Relaxed structures from a DFT study of interstitial Si at the 30° Shockley partial in Si (Fd-3m)

They can include metastable forms and reference structures, such as a clean host or a free molecule. Learned potentials proposed many of the starting structures, and made any amorphous part.

The defect in the perfect supercell (Si577), relaxed in r2SCAN:
577
Lattice="20.0042 -18.8602 0 20.0042 18.8602 0 0 0 15.3993" pbc="T T T"
Si 20.005 -16.504 0.003
Si 22.227 -15.721 0.002
Si 15.563 -13.353 0.002
Si 22.223 -13.365 0.002
Si 17.785 -12.57 0.002
Si 24.445 -12.584 0.002
Si 11.114 -10.216 0.002
Si 17.783 -10.214 0.002
Si 24.44 -10.228 0
Si 26.661 -9.453 0.003
Si 13.337 -9.43 0.002
Si 20.005 -9.43 0.002
Si 13.336 -7.073 0.002
Si 20.002 -7.073 0.001
Si 8.892 -6.287 0.002
Si 15.558 -6.288 0.002
Si 22.223 -6.286 0.001
Si 8.893 -3.93 0.002
Si 15.559 -3.931 0.002
Si 22.221 -3.929 0.004
Si 28.794 -3.861 0.017
Si 35.584 -3.936 0.021
Si 4.449 -3.144 0.002
Si 11.115 -3.144 0.002
Si 17.781 -3.145 0.002
Si 24.442 -3.141 0.003
Si 4.447 -0.787 0.002
Si 11.115 -0.787 0.002
Si 17.782 -0.788 0.001
Si 24.447 -0.784 0.002
Si 37.79 -0.786 0.004
Si 0.003 -0.001 0.003
Si 6.67 -0.002 0.002
Si 13.338 -0.003 0.002
Si 20.005 -0.001 0.001
Si 26.668 0.006 0.003
Si 33.358 0.017 0.003
Si 6.669 2.355 0.002
Si 13.339 2.354 0.002
Si 20.005 2.357 0.001
Si 26.67 2.363 0.004
Si 33.348 2.37 0
Si 8.892 3.14 0.003
Si 15.561 3.14 0.001
Si 22.227 3.143 0.001
Si 28.893 3.147 0
Si 35.57 3.152 0.002
Si 8.892 5.497 0.003
Si 15.562 5.497 0.001
Si 22.228 5.501 0.001
Si 28.895 5.504 0.001
Si 11.119 6.274 0.007
Si 17.784 6.285 0.001
Si 24.45 6.288 0.002
Si 31.118 6.287 0.002
Si 11.127 8.628 0.02
Si 17.784 8.642 0.002
Si 24.451 8.645 0.002
Si 13.353 9.407 0.008
Si 20.007 9.429 0.001
Si 26.673 9.431 0.002
Si 13.381 11.757 0.013
Si 20.009 11.786 0.002
Si 26.674 11.788 0.002
Si 15.587 12.566 0.008
Si 22.23 12.573 0.002
Si 22.231 14.93 0.002
Si 17.796 15.716 0.008
Si 28.83 -6.359 0.078
Si 31.167 -3.062 0.078
Si 18.896 -15.716 1.928
Si 18.894 -13.359 1.927
Si 25.56 -13.364 1.927
Si 14.448 -12.572 1.927
Si 21.116 -12.575 1.927
Si 14.448 -10.215 1.927
Si 21.114 -10.217 1.927
Si 27.781 -10.223 1.929
Si 10.003 -9.43 1.927
Si 16.671 -9.431 1.927
Si 23.336 -9.432 1.927
Si 10.003 -7.073 1.926
Si 16.669 -7.074 1.927
Si 23.323 -7.073 1.931
Si 12.225 -6.287 1.927
Si 18.89 -6.288 1.927
Si 25.54 -6.287 1.94
Si 32.209 -6.272 1.882
Si 5.56 -3.929 1.927
Si 12.226 -3.93 1.927
Si 18.89 -3.931 1.927
Si 25.538 -3.93 1.935
Si 7.782 -3.145 1.927
Si 14.448 -3.145 1.927
Si 21.111 -3.144 1.929
Si 34.475 -3.136 1.942
Si 1.115 -0.786 1.928
Si 7.781 -0.788 1.927
Si 14.449 -0.789 1.926
Si 21.115 -0.786 1.927
Si 27.777 -0.764 1.935
Si 34.457 -0.781 1.929
Si 3.337 -0.001 1.928
Si 10.004 -0.003 1.927
Si 16.671 -0.002 1.926
Si 23.337 0.001 1.927
Si 30 0.018 1.94
Si 36.679 0.004 1.928
Si 3.335 2.356 1.927
Si 10.004 2.354 1.927
Si 16.672 2.355 1.926
Si 23.338 2.358 1.927
Si 30.002 2.371 1.931
Si 36.678 2.361 1.927
Si 5.558 3.14 1.927
Si 12.228 3.135 1.929
Si 18.894 3.142 1.926
Si 25.56 3.147 1.929
Si 32.23 3.146 1.927
Si 12.23 5.49 1.931
Si 18.895 5.499 1.926
Si 25.561 5.504 1.927
Si 32.23 5.503 1.927
Si 7.778 6.281 1.927
Si 14.453 6.276 1.931
Si 21.117 6.286 1.926
Si 27.784 6.289 1.926
Si 14.455 8.63 1.936
Si 21.118 8.644 1.926
Si 27.784 8.646 1.926
Si 10.003 9.407 1.942
Si 16.675 9.427 1.928
Si 23.34 9.43 1.927
Si 16.686 11.786 1.936
Si 23.341 11.788 1.927
Si 18.905 12.572 1.931
Si 25.563 12.574 1.926
Si 18.906 14.93 1.932
Si 21.125 15.717 1.929
Si 30 -7.103 1.963
Si 32.257 -3.913 1.964
Si 27.747 -3.118 1.995
Si 13.338 9.434 3.849
Si 13.326 11.794 3.821
Si 15.556 12.57 3.849
Si 20.006 -16.503 3.852
Si 22.229 -15.718 3.852
Si 15.559 -13.359 3.852
Si 22.227 -13.36 3.852
Si 17.782 -12.574 3.852
Si 24.45 -12.575 3.852
Si 11.114 -10.215 3.852
Si 17.781 -10.217 3.852
Si 24.448 -10.218 3.852
Si 13.336 -9.43 3.852
Si 20.003 -9.431 3.852
Si 26.671 -9.433 3.852
Si 13.335 -7.073 3.851
Si 19.996 -7.074 3.854
Si 26.667 -7.075 3.854
Si 8.893 -6.287 3.851
Si 15.557 -6.288 3.851
Si 22.216 -6.287 3.856
Si 28.889 -6.293 3.868
Si 8.893 -3.93 3.851
Si 15.558 -3.931 3.852
Si 22.217 -3.93 3.857
Si 28.904 -3.935 3.876
Si 35.58 -3.933 3.86
Si 4.451 -3.143 3.853
Si 11.115 -3.145 3.851
Si 17.78 -3.145 3.852
Si 24.438 -3.143 3.861
Si 31.123 -3.136 3.869
Si 4.449 -0.786 3.852
Si 11.115 -0.788 3.852
Si 17.782 -0.788 3.851
Si 24.448 -0.785 3.853
Si 31.119 -0.78 3.854
Si 37.79 -0.786 3.853
Si 0.003 0 3.852
Si 6.671 -0.001 3.852
Si 13.338 -0.005 3.852
Si 20.004 -0.001 3.852
Si 26.668 0.011 3.86
Si 33.342 0.002 3.853
Si 6.67 2.355 3.852
Si 13.34 2.351 3.853
Si 20.005 2.357 3.851
Si 26.669 2.367 3.856
Si 33.341 2.36 3.852
Si 8.893 3.141 3.852
Si 15.562 3.137 3.853
Si 22.227 3.144 3.851
Si 35.564 3.144 3.852
Si 28.892 3.153 3.856
Si 8.893 5.497 3.852
Si 15.563 5.493 3.854
Si 22.228 5.501 3.851
Si 28.893 5.508 3.853
Si 11.118 6.275 3.856
Si 17.784 6.284 3.852
Si 24.45 6.288 3.852
Si 31.118 6.289 3.852
Si 11.122 8.63 3.859
Si 17.786 8.642 3.852
Si 24.451 8.645 3.851
Si 20.008 9.429 3.852
Si 26.673 9.432 3.851
Si 20.013 11.786 3.854
Si 26.675 11.789 3.851
Si 22.234 12.574 3.853
Si 22.235 14.931 3.853
Si 17.794 15.716 3.856
Si 18.894 -15.717 5.777
Si 18.893 -13.36 5.777
Si 25.562 -13.361 5.777
Si 14.447 -12.573 5.777
Si 21.116 -12.574 5.777
Si 14.447 -10.216 5.777
Si 21.115 -10.217 5.777
Si 27.786 -10.218 5.777
Si 10.003 -9.429 5.777
Si 16.669 -9.431 5.777
Si 23.337 -9.431 5.777
Si 10.003 -7.073 5.776
Si 16.665 -7.074 5.777
Si 23.333 -7.074 5.777
Si 30.01 -7.075 5.78
Si 12.225 -6.287 5.776
Si 18.886 -6.288 5.777
Si 25.555 -6.288 5.777
Si 32.233 -6.29 5.759
Si 5.563 -3.929 5.777
Si 12.225 -3.931 5.777
Si 18.889 -3.931 5.778
Si 25.56 -3.93 5.779
Si 32.233 -3.933 5.781
Si 7.784 -3.144 5.777
Si 14.447 -3.147 5.776
Si 21.11 -3.143 5.781
Si 27.784 -3.144 5.791
Si 34.456 -3.144 5.777
Si 1.115 -0.786 5.777
Si 7.782 -0.787 5.777
Si 14.45 -0.791 5.776
Si 21.114 -0.786 5.777
Si 27.784 -0.785 5.779
Si 34.454 -0.787 5.777
Si 3.337 0 5.777
Si 10.004 -0.002 5.777
Si 16.672 -0.005 5.776
Si 23.337 0.001 5.777
Si 30.005 0.006 5.777
Si 36.677 0 5.777
Si 3.336 2.357 5.777
Si 10.005 2.355 5.777
Si 16.673 2.351 5.776
Si 23.338 2.359 5.777
Si 30.005 2.363 5.777
Si 36.676 2.357 5.777
Si 5.559 3.142 5.777
Si 12.229 3.136 5.778
Si 18.894 3.142 5.776
Si 25.559 3.149 5.78
Si 32.229 3.145 5.777
Si 12.23 5.492 5.778
Si 18.896 5.499 5.776
Si 25.56 5.505 5.778
Si 32.229 5.502 5.777
Si 7.781 6.285 5.777
Si 14.45 6.284 5.775
Si 21.118 6.286 5.776
Si 27.782 6.294 5.777
Si 14.449 8.644 5.772
Si 21.119 8.643 5.776
Si 27.783 8.649 5.777
Si 10.005 9.427 5.777
Si 16.672 9.429 5.775
Si 23.341 9.432 5.776
Si 16.672 11.787 5.772
Si 23.345 11.788 5.776
Si 18.896 12.572 5.775
Si 25.566 12.574 5.776
Si 18.904 14.93 5.779
Si 21.124 15.717 5.778
Si 20.006 -16.503 7.702
Si 22.229 -15.717 7.702
Si 15.559 -13.36 7.701
Si 22.228 -13.36 7.702
Si 17.782 -12.574 7.702
Si 24.451 -12.575 7.701
Si 11.114 -10.215 7.701
Si 17.781 -10.217 7.701
Si 24.45 -10.217 7.701
Si 13.336 -9.43 7.702
Si 20.003 -9.431 7.701
Si 26.672 -9.431 7.7
Si 13.334 -7.073 7.702
Si 19.998 -7.074 7.7
Si 26.67 -7.073 7.699
Si 8.893 -6.287 7.702
Si 15.555 -6.288 7.702
Si 22.218 -6.287 7.699
Si 28.893 -6.285 7.695
Si 8.893 -3.93 7.702
Si 15.556 -3.932 7.702
Si 22.226 -3.929 7.702
Si 28.893 -3.927 7.717
Si 35.571 -3.93 7.7
Si 4.452 -3.143 7.701
Si 11.115 -3.145 7.702
Si 17.777 -3.145 7.701
Si 24.451 -3.144 7.704
Si 31.116 -3.143 7.695
Si 4.449 -0.786 7.702
Si 11.116 -0.788 7.702
Si 17.782 -0.789 7.701
Si 24.45 -0.786 7.701
Si 31.117 -0.784 7.7
Si 37.789 -0.786 7.701
Si 0.003 0 7.701
Si 6.671 -0.001 7.702
Si 13.339 -0.006 7.701
Si 20.003 0 7.701
Si 26.673 -0.001 7.704
Si 33.341 0 7.7
Si 13.34 2.349 7.7
Si 6.67 2.356 7.701
Si 20.004 2.357 7.701
Si 26.672 2.358 7.702
Si 33.341 2.358 7.701
Si 8.893 3.141 7.701
Si 15.562 3.138 7.699
Si 22.226 3.144 7.701
Si 35.564 3.143 7.701
Si 28.892 3.151 7.699
Si 8.893 5.498 7.701
Si 15.563 5.494 7.696
Si 22.228 5.501 7.701
Si 28.893 5.507 7.7
Si 11.117 6.28 7.7
Si 17.784 6.284 7.7
Si 24.449 6.292 7.701
Si 31.117 6.288 7.701
Si 11.117 8.637 7.7
Si 17.785 8.642 7.699
Si 24.451 8.648 7.701
Si 13.338 9.428 7.697
Si 20.008 9.429 7.7
Si 26.673 9.434 7.702
Si 13.338 11.786 7.685
Si 20.012 11.786 7.696
Si 26.675 11.79 7.702
Si 15.562 12.573 7.698
Si 22.233 12.574 7.699
Si 22.237 14.931 7.701
Si 17.789 15.716 7.7
Si 18.895 -15.717 9.626
Si 18.893 -13.36 9.626
Si 25.562 -13.362 9.626
Si 14.448 -12.573 9.626
Si 21.116 -12.575 9.626
Si 14.447 -10.216 9.626
Si 21.115 -10.217 9.626
Si 27.784 -10.22 9.624
Si 10.003 -9.429 9.626
Si 16.669 -9.431 9.626
Si 23.337 -9.431 9.625
Si 10.003 -7.072 9.627
Si 16.666 -7.074 9.626
Si 23.328 -7.074 9.621
Si 30.004 -7.081 9.607
Si 12.225 -6.287 9.627
Si 18.887 -6.288 9.624
Si 25.546 -6.284 9.617
Si 32.223 -6.283 9.6
Si 5.56 -3.929 9.627
Si 12.225 -3.93 9.627
Si 18.888 -3.931 9.624
Si 25.567 -3.927 9.627
Si 32.237 -3.924 9.607
Si 7.782 -3.144 9.627
Si 14.447 -3.146 9.627
Si 21.109 -3.143 9.623
Si 34.459 -3.142 9.623
Si 1.115 -0.786 9.626
Si 7.782 -0.788 9.626
Si 14.449 -0.789 9.627
Si 21.114 -0.786 9.625
Si 27.784 -0.792 9.627
Si 34.455 -0.785 9.625
Si 3.337 0 9.626
Si 10.004 -0.002 9.626
Si 16.671 -0.002 9.626
Si 23.336 0.001 9.624
Si 30 0.013 9.617
Si 36.678 0.001 9.626
Si 3.336 2.357 9.626
Si 10.004 2.354 9.626
Si 16.672 2.354 9.625
Si 23.338 2.359 9.625
Si 30.003 2.368 9.621
Si 36.676 2.358 9.626
Si 5.559 3.142 9.626
Si 12.229 3.134 9.624
Si 18.894 3.142 9.626
Si 32.229 3.145 9.625
Si 25.558 3.15 9.623
Si 12.23 5.489 9.621
Si 18.895 5.499 9.625
Si 25.56 5.506 9.624
Si 32.23 5.502 9.626
Si 7.781 6.283 9.626
Si 14.453 6.276 9.62
Si 21.117 6.286 9.626
Si 27.782 6.292 9.624
Si 14.454 8.632 9.616
Si 21.118 8.644 9.625
Si 27.784 8.648 9.626
Si 10.003 9.423 9.623
Si 16.674 9.428 9.624
Si 23.34 9.431 9.626
Si 16.684 11.786 9.616
Si 23.342 11.788 9.626
Si 18.905 12.573 9.62
Si 25.564 12.574 9.626
Si 18.906 14.93 9.621
Si 21.126 15.717 9.624
Si 27.796 -3.152 9.656
Si 26.669 -9.437 11.548
Si 19.997 -7.074 11.549
Si 26.651 -7.081 11.534
Si 22.217 -6.287 11.546
Si 28.869 -6.305 11.511
Si 22.217 -3.93 11.546
Si 35.586 -3.931 11.536
Si 24.436 -3.143 11.54
Si 31.127 -3.114 11.513
Si 24.448 -0.784 11.548
Si 31.119 -0.764 11.535
Si 26.667 0.013 11.54
Si 33.345 0.006 11.548
Si 26.669 2.367 11.546
Si 15.561 3.139 11.55
Si 28.892 3.153 11.546
Si 15.562 5.496 11.548
Si 28.894 5.508 11.549
Si 11.12 6.272 11.546
Si 17.784 6.285 11.55
Si 11.123 8.624 11.537
Si 17.785 8.642 11.549
Si 13.345 9.408 11.541
Si 20.007 9.429 11.55
Si 13.374 11.761 11.482
Si 20.011 11.786 11.548
Si 15.584 12.573 11.541
Si 17.799 15.716 11.546
Si 20.006 -16.503 11.551
Si 22.228 -15.719 11.551
Si 15.56 -13.357 11.551
Si 22.226 -13.362 11.551
Si 17.783 -12.573 11.551
Si 24.449 -12.578 11.551
Si 11.114 -10.215 11.551
Si 17.781 -10.216 11.551
Si 24.447 -10.221 11.55
Si 13.337 -9.43 11.551
Si 20.003 -9.431 11.55
Si 13.336 -7.073 11.552
Si 8.892 -6.287 11.552
Si 15.558 -6.288 11.552
Si 8.893 -3.93 11.552
Si 15.559 -3.931 11.552
Si 28.918 -3.946 11.595
Si 4.449 -3.144 11.552
Si 11.115 -3.144 11.552
Si 17.781 -3.145 11.551
Si 4.448 -0.787 11.552
Si 11.115 -0.787 11.552
Si 17.782 -0.788 11.551
Si 37.79 -0.785 11.55
Si 0.004 0 11.551
Si 6.67 -0.002 11.551
Si 13.338 -0.003 11.551
Si 20.004 -0.001 11.55
Si 6.669 2.355 11.551
Si 13.339 2.354 11.551
Si 20.005 2.357 11.55
Si 33.344 2.362 11.55
Si 8.892 3.14 11.551
Si 22.227 3.144 11.55
Si 35.566 3.147 11.551
Si 8.892 5.497 11.55
Si 22.228 5.501 11.55
Si 24.45 6.288 11.551
Si 31.118 6.289 11.55
Si 24.451 8.645 11.551
Si 26.673 9.431 11.551
Si 26.674 11.788 11.551
Si 22.232 12.574 11.55
Si 22.232 14.931 11.551
Si 29.959 -7.157 13.398
Si 32.297 -3.858 13.397
Si 18.899 -15.713 13.476
Si 18.895 -13.356 13.476
Si 25.556 -13.369 13.476
Si 14.449 -12.572 13.476
Si 21.117 -12.573 13.476
Si 14.448 -10.215 13.476
Si 21.115 -10.216 13.475
Si 27.768 -10.235 13.475
Si 10.003 -9.43 13.476
Si 16.671 -9.43 13.476
Si 23.337 -9.431 13.474
Si 10.003 -7.073 13.476
Si 16.669 -7.073 13.476
Si 23.326 -7.073 13.47
Si 32.331 -6.356 13.46
Si 12.225 -6.287 13.476
Si 18.891 -6.287 13.476
Si 25.542 -6.282 13.456
Si 5.56 -3.929 13.476
Si 12.226 -3.93 13.476
Si 18.892 -3.93 13.476
Si 25.534 -3.923 13.468
Si 7.782 -3.144 13.477
Si 14.448 -3.145 13.476
Si 21.113 -3.144 13.475
Si 27.74 -3.113 13.463
Si 34.534 -3.118 13.479
Si 1.113 -0.788 13.476
Si 7.781 -0.787 13.476
Si 14.449 -0.788 13.476
Si 21.115 -0.786 13.475
Si 27.769 -0.764 13.468
Si 34.465 -0.764 13.474
Si 3.335 -0.003 13.476
Si 10.004 -0.002 13.476
Si 16.672 -0.002 13.476
Si 23.338 0.001 13.474
Si 29.995 0.015 13.456
Si 36.686 0.011 13.477
Si 3.333 2.353 13.476
Si 10.004 2.355 13.476
Si 16.672 2.355 13.475
Si 23.338 2.358 13.475
Si 30.003 2.368 13.47
Si 36.682 2.366 13.476
Si 5.555 3.136 13.476
Si 12.227 3.139 13.476
Si 18.894 3.142 13.475
Si 25.56 3.146 13.475
Si 32.23 3.146 13.474
Si 12.229 5.496 13.477
Si 18.895 5.5 13.475
Si 25.561 5.503 13.476
Si 32.23 5.503 13.475
Si 7.774 6.272 13.477
Si 14.452 6.28 13.473
Si 21.117 6.286 13.475
Si 27.783 6.289 13.475
Si 14.454 8.637 13.473
Si 21.118 8.644 13.475
Si 27.784 8.646 13.476
Si 10.005 9.347 13.479
Si 16.675 9.427 13.474
Si 23.34 9.431 13.476
Si 16.68 11.784 13.473
Si 23.341 11.788 13.476
Si 18.901 12.572 13.473
Si 25.563 12.574 13.476
Si 18.899 14.929 13.477
Si 21.12 15.715 13.477
Si 30.56 -5.106 14.433
Si 26.593 -7.099 15.397
Si 31.116 -0.705 15.396
